Relaxed structures from a DFT study of P on W's site at the 1/2⟨111⟩ 71° mixed dislocation in W (Im-3m)

They can include metastable forms and reference structures, such as a clean host or a free molecule. Learned potentials proposed many of the starting structures, and made any amorphous part.

The defect in the dipole's cell (PW608), relaxed in PBEsol with the first 420 atoms held:
609
Lattice="37.532 0 -0.4553 1.2473 31.2353 0.4388 0 0 8.1959" pbc="T T T"
W 36.922 8.81 -0.157
W 33.022 10.916 -0.154
W 36.726 13.341 -0.213
W 33.29 2.059 -0.055
W 29.279 4.149 -0.1
W 21.42 4.219 -0.142
W 37.208 4.397 -0.07
W 25.363 6.362 -0.116
W 33.159 6.452 -0.11
W 17.566 6.561 -0.118
W 29.231 8.595 -0.12
W 21.526 8.669 -0.101
W 25.385 10.83 -0.106
W 17.797 11.057 -0.054
W 29.192 13.066 -0.135
W 21.614 13.177 -0.065
W 37.399 0.061 0.01
W 13.908 8.953 -0.039
W 6.756 9.249 0.12
W 10.371 11.446 0.058
W 6.653 13.708 0.131
W 2.994 11.273 0.212
W 3.523 6.744 0.343
W 3.838 2.419 0.469
W 7.911 0.322 0.568
W 7.907 4.784 0.565
W 15.943 0.062 0.672
W 11.978 2.424 0.666
W 35.546 11.012 0.735
W 35.432 15.554 0.689
W 24.043 4.155 0.781
W 31.907 4.207 0.823
W 16.131 4.413 0.751
W 27.957 6.356 0.797
W 20.171 6.474 0.792
W 35.771 6.537 0.798
W 12.288 6.76 0.789
W 24.091 8.611 0.802
W 31.803 8.641 0.783
W 16.423 8.842 0.838
W 27.934 10.818 0.79
W 20.313 10.959 0.836
W 24.13 13.098 0.822
W 31.718 13.124 0.751
W 35.968 2.169 0.872
W 12.826 11.303 0.92
W 16.62 13.393 0.892
W 16.709 17.959 0.935
W 9.076 9.259 1.008
W 9.16 13.718 0.997
W 12.926 15.843 0.955
W 9.161 18.182 1.005
W 5.337 20.39 1.029
W 12.977 20.359 0.983
W 1.452 22.523 1.033
W 9.16 22.655 1.008
W 13.052 24.835 1.013
W 5.264 24.85 1.003
W 1.271 26.945 0.972
W 9.16 27.111 1.008
W 5.193 29.272 0.968
W 13.122 29.267 1.047
W 5.451 11.428 1.072
W 1.678 13.475 1.123
W 5.385 15.907 1.051
W 1.591 18.018 1.079
W 1.912 8.925 1.174
W 2.36 4.516 1.311
W 6.277 6.861 1.318
W 2.561 0.18 1.399
W 6.558 2.53 1.437
W 37.383 29.07 1.386
W 10.575 0.283 1.526
W 37.806 20.226 1.523
W 37.581 24.701 1.46
W 14.682 2.297 1.61
W 10.719 4.663 1.593
W 34.229 13.221 1.635
W 37.92 15.684 1.569
W 26.66 4.128 1.707
W 18.784 4.309 1.671
W 34.549 4.293 1.742
W 22.768 6.404 1.702
W 30.556 6.389 1.712
W 14.949 6.658 1.708
W 26.66 8.584 1.707
W 18.968 8.748 1.732
W 34.368 8.715 1.682
W 30.483 10.849 1.685
W 22.843 10.88 1.731
W 26.659 13.057 1.709
W 11.452 9.096 1.848
W 15.3 11.17 1.795
W 19.111 13.28 1.779
W 15.421 15.735 1.838
W 7.911 11.514 1.931
W 11.654 13.638 1.864
W 7.902 15.95 1.929
W 11.69 18.141 1.892
W 15.507 20.279 1.878
W 7.886 20.421 1.924
W 4.017 22.598 1.932
W 11.729 22.629 1.912
W 7.863 24.883 1.917
W 3.912 27.032 1.891
W 11.777 27.084 1.933
W 7.839 29.327 1.903
W 4.376 9.074 2.019
W 4.16 13.613 1.998
W 4.102 18.114 1.963
W 15.78 29.173 1.978
W 0.517 11.131 2.072
W 0.861 6.637 2.158
W 35.952 31.177 2.249
W 5.245 0.282 2.342
W 1.129 2.289 2.257
W 5.096 4.655 2.27
W 9.261 2.533 2.429
W 13.256 0.18 2.469
W 17.369 2.176 2.541
W 9.531 6.867 2.54
W 36.726 13.341 2.519
W 32.94 15.429 2.542
W 36.627 17.897 2.471
W 29.279 4.149 2.632
W 21.42 4.219 2.59
W 13.451 4.529 2.555
W 25.363 6.362 2.616
W 33.159 6.452 2.622
W 17.566 6.561 2.614
W 29.231 8.595 2.612
W 21.526 8.669 2.631
W 36.922 8.81 2.575
W 25.385 10.83 2.626
W 33.022 10.916 2.578
W 29.192 13.066 2.597
W 37.399 0.061 2.742
W 33.29 2.059 2.677
W 37.208 4.397 2.662
W 13.908 8.953 2.693
W 17.797 11.057 2.678
W 21.614 13.177 2.667
W 14.137 13.515 2.74
W 17.91 15.619 2.723
W 10.371 11.446 2.79
W 10.42 15.925 2.807
W 14.206 18.062 2.78
W 6.628 18.173 2.849
W 10.435 20.409 2.82
W 6.588 22.644 2.835
W 14.294 22.57 2.815
W 2.66 24.786 2.824
W 10.456 24.877 2.831
W 6.541 27.09 2.815
W 2.529 29.18 2.769
W 10.478 29.326 2.844
W 6.756 9.249 2.852
W 2.994 11.273 2.944
W 6.653 13.708 2.863
W 2.88 15.809 2.904
W 2.798 20.323 2.869
W 14.401 27.02 2.856
W 3.523 6.744 3.075
W 3.838 2.419 3.201
W 7.911 0.322 3.3
W 7.907 4.784 3.297
W 15.943 0.062 3.404
W 11.978 2.424 3.398
W 35.432 15.554 3.421
W 24.043 4.155 3.513
W 16.131 4.413 3.483
W 27.957 6.356 3.529
W 20.171 6.474 3.524
W 35.771 6.537 3.53
W 12.288 6.76 3.521
W 24.091 8.611 3.534
W 31.803 8.641 3.515
W 27.934 10.818 3.522
W 35.546 11.012 3.467
W 31.718 13.124 3.483
W 35.968 2.169 3.604
W 31.907 4.207 3.555
W 16.423 8.842 3.57
W 20.313 10.959 3.568
W 24.13 13.098 3.554
W 16.62 13.393 3.624
W 9.076 9.259 3.741
W 12.826 11.303 3.652
W 9.16 13.718 3.729
W 12.926 15.843 3.687
W 16.709 17.959 3.667
W 9.161 18.182 3.737
W 12.977 20.359 3.715
W 9.16 22.655 3.74
W 13.052 24.835 3.745
W 5.264 24.85 3.735
W 1.271 26.945 3.704
W 9.16 27.111 3.74
W 5.193 29.272 3.7
W 5.451 11.428 3.804
W 5.385 15.907 3.783
W 1.591 18.018 3.811
W 5.337 20.39 3.761
W 1.452 22.523 3.765
W 13.122 29.267 3.779
W 1.912 8.925 3.906
W 1.678 13.475 3.855
W 2.36 4.516 4.043
W 6.277 6.861 4.05
W 2.561 0.18 4.131
W 37.383 29.07 4.118
W 6.558 2.53 4.169
W 37.581 24.701 4.192
W 10.576 0.283 4.258
W 14.682 2.297 4.342
W 10.719 4.663 4.325
W 37.92 15.684 4.301
W 37.806 20.226 4.255
W 26.66 4.128 4.439
W 18.784 4.309 4.403
W 22.768 6.404 4.434
W 30.556 6.389 4.444
W 14.949 6.658 4.44
W 26.66 8.584 4.439
W 34.368 8.715 4.414
W 30.483 10.849 4.417
W 26.659 13.057 4.441
W 34.229 13.221 4.367
W 34.549 4.293 4.474
W 18.968 8.748 4.464
W 22.843 10.88 4.463
W 15.3 11.17 4.526
W 19.111 13.28 4.511
W 11.452 9.096 4.58
W 11.655 13.638 4.596
W 15.421 15.735 4.57
W 11.69 18.141 4.624
W 15.507 20.279 4.61
W 11.729 22.629 4.644
W 7.863 24.883 4.649
W 3.912 27.032 4.623
W 7.839 29.327 4.635
W 7.911 11.514 4.663
W 4.16 13.613 4.73
W 7.902 15.95 4.661
W 4.102 18.114 4.695
W 7.886 20.421 4.656
W 4.017 22.598 4.664
W 11.777 27.084 4.665
W 15.78 29.173 4.71
W 4.376 9.074 4.751
W 0.517 11.131 4.804
W 0.861 6.637 4.89
W 1.129 2.289 4.989
W 5.096 4.655 5.002
W 35.952 31.177 4.981
W 5.245 0.282 5.074
W 13.256 0.18 5.201
W 9.261 2.533 5.161
W 36.627 17.897 5.203
W 17.369 2.176 5.273
W 21.42 4.219 5.322
W 13.451 4.529 5.287
W 25.363 6.362 5.348
W 17.566 6.561 5.346
W 9.53 6.866 5.272
W 29.231 8.595 5.344
W 36.922 8.81 5.307
W 33.022 10.916 5.31
W 29.192 13.066 5.329
W 36.726 13.341 5.251
W 32.94 15.429 5.274
W 33.29 2.059 5.409
W 29.279 4.149 5.364
W 37.207 4.397 5.394
W 33.159 6.452 5.354
W 21.526 8.669 5.363
W 13.908 8.953 5.425
W 25.385 10.83 5.358
W 17.797 11.057 5.41
W 21.614 13.177 5.399
W 37.399 0.061 5.474
W 10.371 11.446 5.522
W 14.137 13.515 5.472
W 17.91 15.619 5.455
W 10.42 15.925 5.539
W 14.206 18.062 5.511
W 14.294 22.57 5.547
W 6.541 27.09 5.547
W 2.529 29.18 5.501
W 6.756 9.249 5.584
W 6.653 13.708 5.595
W 2.88 15.809 5.636
W 6.628 18.173 5.581
W 2.798 20.323 5.601
W 10.435 20.409 5.552
W 6.588 22.644 5.567
W 2.66 24.786 5.556
W 10.456 24.877 5.563
W 14.401 27.02 5.588
W 10.478 29.326 5.576
W 2.994 11.273 5.676
W 3.523 6.744 5.807
W 3.838 2.419 5.933
W 7.911 0.322 6.032
W 7.907 4.784 6.029
W 15.943 0.062 6.136
W 11.978 2.424 6.13
W 24.043 4.155 6.245
W 16.131 4.413 6.215
W 31.803 8.641 6.246
W 35.546 11.012 6.199
W 31.718 13.124 6.215
W 35.432 15.554 6.153
W 35.968 2.169 6.336
W 31.907 4.207 6.287
W 27.957 6.356 6.261
W 20.171 6.474 6.256
W 35.771 6.537 6.262
W 12.288 6.76 6.253
W 24.091 8.611 6.266
W 16.423 8.842 6.302
W 27.934 10.818 6.254
W 20.313 10.959 6.3
W 24.13 13.098 6.286
W 12.826 11.303 6.384
W 16.62 13.393 6.356
W 12.926 15.843 6.419
W 16.709 17.959 6.399
W 12.977 20.359 6.447
W 1.271 26.945 6.436
W 5.193 29.272 6.432
W 9.076 9.26 6.472
W 5.451 11.428 6.536
W 9.16 13.718 6.46
W 5.385 15.907 6.515
W 1.591 18.018 6.543
W 9.161 18.182 6.469
W 5.337 20.39 6.493
W 1.452 22.523 6.497
W 9.16 22.655 6.472
W 13.052 24.835 6.477
W 5.264 24.85 6.467
W 9.16 27.111 6.472
W 13.122 29.267 6.511
W 1.912 8.925 6.638
W 1.678 13.475 6.587
W 2.36 4.516 6.775
W 6.277 6.861 6.782
W 2.561 0.18 6.863
W 6.558 2.53 6.901
W 37.581 24.701 6.924
W 37.383 29.07 6.85
W 10.575 0.283 6.99
W 37.92 15.684 7.033
W 37.806 20.226 6.987
W 14.682 2.297 7.074
W 18.784 4.309 7.135
W 10.719 4.663 7.057
W 34.368 8.715 7.146
W 30.483 10.849 7.149
W 34.229 13.221 7.099
W 26.66 4.128 7.171
W 34.549 4.293 7.206
W 22.768 6.404 7.166
W 30.556 6.389 7.176
W 14.949 6.658 7.172
W 26.66 8.584 7.171
W 18.968 8.748 7.196
W 22.843 10.88 7.195
W 26.659 13.057 7.173
W 19.111 13.28 7.243
W 11.452 9.096 7.312
W 15.3 11.17 7.259
W 11.654 13.638 7.328
W 15.421 15.735 7.302
W 15.507 20.279 7.342
W 7.911 11.514 7.395
W 7.902 15.95 7.393
W 4.102 18.114 7.427
W 11.69 18.141 7.356
W 7.886 20.421 7.388
W 4.017 22.598 7.396
W 11.729 22.629 7.376
W 7.863 24.883 7.381
W 3.912 27.032 7.355
W 11.777 27.084 7.397
W 15.78 29.173 7.442
W 7.839 29.327 7.367
W 4.376 9.074 7.483
W 0.517 11.131 7.536
W 4.16 13.613 7.462
W 0.861 6.637 7.622
W 1.129 2.289 7.721
W 5.096 4.655 7.734
W 35.952 31.177 7.713
W 5.245 0.282 7.806
W 13.256 0.18 7.933
W 9.261 2.532 7.893
W 36.627 17.897 7.935
W 17.369 2.176 8.005
W 13.451 4.529 8.019
W 9.531 6.866 8.004
W 32.94 15.429 8.006
W 14.137 13.515 8.204
W 17.91 15.619 8.187
W 14.206 18.062 8.244
W 2.529 29.18 8.234
W 10.42 15.925 8.271
W 6.628 18.173 8.313
W 2.798 20.323 8.333
W 10.435 20.409 8.284
W 6.588 22.644 8.299
W 14.294 22.57 8.279
W 2.66 24.786 8.288
W 10.456 24.877 8.295
W 14.401 27.02 8.32
W 6.541 27.09 8.279
W 10.478 29.326 8.308
W 2.88 15.809 8.368
W 25.343 1.907 -0.124
W 22.381 26.694 0.171
P 25.889 24.228 0.263
W 26.578 28.672 0.307
W 22.574 31.047 0.254
W 30.577 30.959 0.377
W 30.756 26.595 0.46
W 34.696 28.954 0.46
W 35.301 20.107 0.64
W 34.966 24.601 0.556
W 20.044 2.061 0.739
W 31.655 17.633 0.712
W 31.438 22.173 0.679
W 27.979 1.911 0.816
W 27.919 15.296 0.782
W 24.168 17.603 0.84
W 27.893 19.758 0.774
W 24.308 22.097 0.841
W 20.4 15.499 0.873
W 20.508 20.056 0.914
W 16.847 22.492 0.98
W 20.862 24.572 1.004
W 17.038 26.931 1.043
W 25.147 26.496 1.143
W 21.15 28.932 1.111
W 25.255 30.94 1.198
W 29.288 28.719 1.302
W 33.262 31.063 1.319
W 29.608 24.383 1.415
W 33.474 26.728 1.408
W 33.907 22.313 1.534
W 34.139 17.765 1.589
W 30.359 19.823 1.634
W 22.702 1.965 1.671
W 30.627 1.969 1.749
W 30.433 15.338 1.66
W 26.66 17.536 1.707
W 26.714 22.081 1.656
W 22.897 15.394 1.756
W 19.198 17.841 1.819
W 22.981 19.92 1.779
W 19.385 22.391 1.869
W 15.649 24.766 1.922
W 23.494 24.453 1.953
W 19.694 26.823 1.967
W 19.884 31.173 2.046
W 23.861 28.796 2.065
W 27.998 26.49 2.197
W 27.914 30.911 2.159
W 36.149 26.843 2.331
W 31.995 28.83 2.256
W 36.43 22.427 2.414
W 32.313 24.497 2.372
W 32.818 19.97 2.496
W 25.343 1.908 2.608
W 25.403 15.319 2.634
W 29.161 17.548 2.576
W 25.446 19.811 2.636
W 29.037 22.021 2.573
W 21.681 17.714 2.7
W 21.886 22.267 2.742
W 18.017 20.179 2.765
W 18.253 24.678 2.83
W 26.368 24.416 2.915
W 22.382 26.696 2.902
W 18.457 29.061 2.908
W 26.568 28.693 3.036
W 22.575 31.046 2.983
W 30.579 30.962 3.114
W 30.76 26.594 3.196
W 34.696 28.953 3.193
W 34.967 24.602 3.288
W 31.656 17.633 3.444
W 35.301 20.107 3.372
W 31.433 22.173 3.41
W 27.979 1.912 3.547
W 20.045 2.061 3.471
W 27.918 15.297 3.514
W 27.893 19.765 3.495
W 20.399 15.5 3.605
W 24.167 17.605 3.572
W 20.513 20.06 3.645
W 24.339 22.129 3.563
W 16.848 22.491 3.712
W 20.871 24.574 3.736
W 17.038 26.931 3.775
W 21.152 28.932 3.844
W 25.119 26.558 3.876
W 25.251 30.945 3.932
W 29.276 28.705 4.033
W 29.599 24.38 4.143
W 33.473 26.726 4.139
W 33.263 31.063 4.052
W 34.139 17.764 4.32
W 33.908 22.314 4.264
W 22.701 1.965 4.403
W 30.433 15.337 4.392
W 26.663 17.535 4.439
W 30.357 19.828 4.365
W 26.711 22.015 4.417
W 30.626 1.967 4.483
W 22.896 15.393 4.487
W 22.986 19.923 4.511
W 19.198 17.841 4.552
W 19.384 22.393 4.601
W 23.543 24.466 4.671
W 15.649 24.767 4.654
W 19.696 26.822 4.697
W 23.86 28.789 4.8
W 19.884 31.173 4.778
W 27.947 26.441 4.93
W 27.916 30.906 4.893
W 31.99 28.829 4.991
W 36.43 22.427 5.146
W 32.321 24.495 5.105
W 36.149 26.843 5.063
W 32.82 19.969 5.227
W 25.344 1.908 5.341
W 29.161 17.549 5.307
W 29.043 22.012 5.314
W 25.403 15.318 5.366
W 21.682 17.714 5.431
W 25.447 19.808 5.373
W 18.018 20.179 5.497
W 21.885 22.272 5.468
W 18.251 24.679 5.562
W 22.378 26.69 5.639
W 18.457 29.06 5.639
W 26.298 24.379 5.709
W 22.575 31.045 5.717
W 26.567 28.699 5.766
W 30.579 30.962 5.844
W 30.755 26.585 5.923
W 34.696 28.953 5.923
W 34.967 24.601 6.02
W 35.301 20.107 6.104
W 31.44 22.169 6.138
W 20.044 2.061 6.204
W 27.919 15.296 6.246
W 31.655 17.633 6.176
W 27.893 19.76 6.237
W 27.979 1.911 6.28
W 20.399 15.5 6.338
W 24.168 17.602 6.303
W 24.321 22.1 6.28
W 20.51 20.057 6.375
W 16.847 22.491 6.444
W 20.865 24.573 6.465
W 17.039 26.931 6.507
W 25.138 26.562 6.611
W 21.149 28.933 6.576
W 25.252 30.945 6.665
W 29.264 28.686 6.77
W 33.263 31.064 6.784
W 29.619 24.367 6.885
W 33.475 26.727 6.871
W 33.909 22.312 6.997
W 22.702 1.965 7.136
W 30.433 15.338 7.124
W 34.139 17.765 7.053
W 30.359 19.824 7.097
W 30.627 1.969 7.215
W 22.897 15.394 7.219
W 26.661 17.535 7.172
W 22.978 19.913 7.244
W 26.691 22.088 7.177
W 19.198 17.84 7.283
W 19.381 22.391 7.332
W 23.518 24.447 7.397
W 15.648 24.766 7.386
W 19.693 26.823 7.43
W 23.86 28.791 7.533
W 19.884 31.172 7.51
W 27.974 26.445 7.648
W 27.913 30.906 7.624
W 31.992 28.827 7.719
W 32.323 24.494 7.837
W 36.149 26.842 7.795
W 36.431 22.427 7.878
W 29.161 17.547 8.039
W 32.82 19.97 7.96
W 29.057 21.988 8.035
W 25.403 15.318 8.098
W 25.447 19.813 8.096
W 21.682 17.714 8.164
W 18.017 20.179 8.228
W 21.879 22.266 8.197
W 18.252 24.679 8.293
W 18.457 29.061 8.372
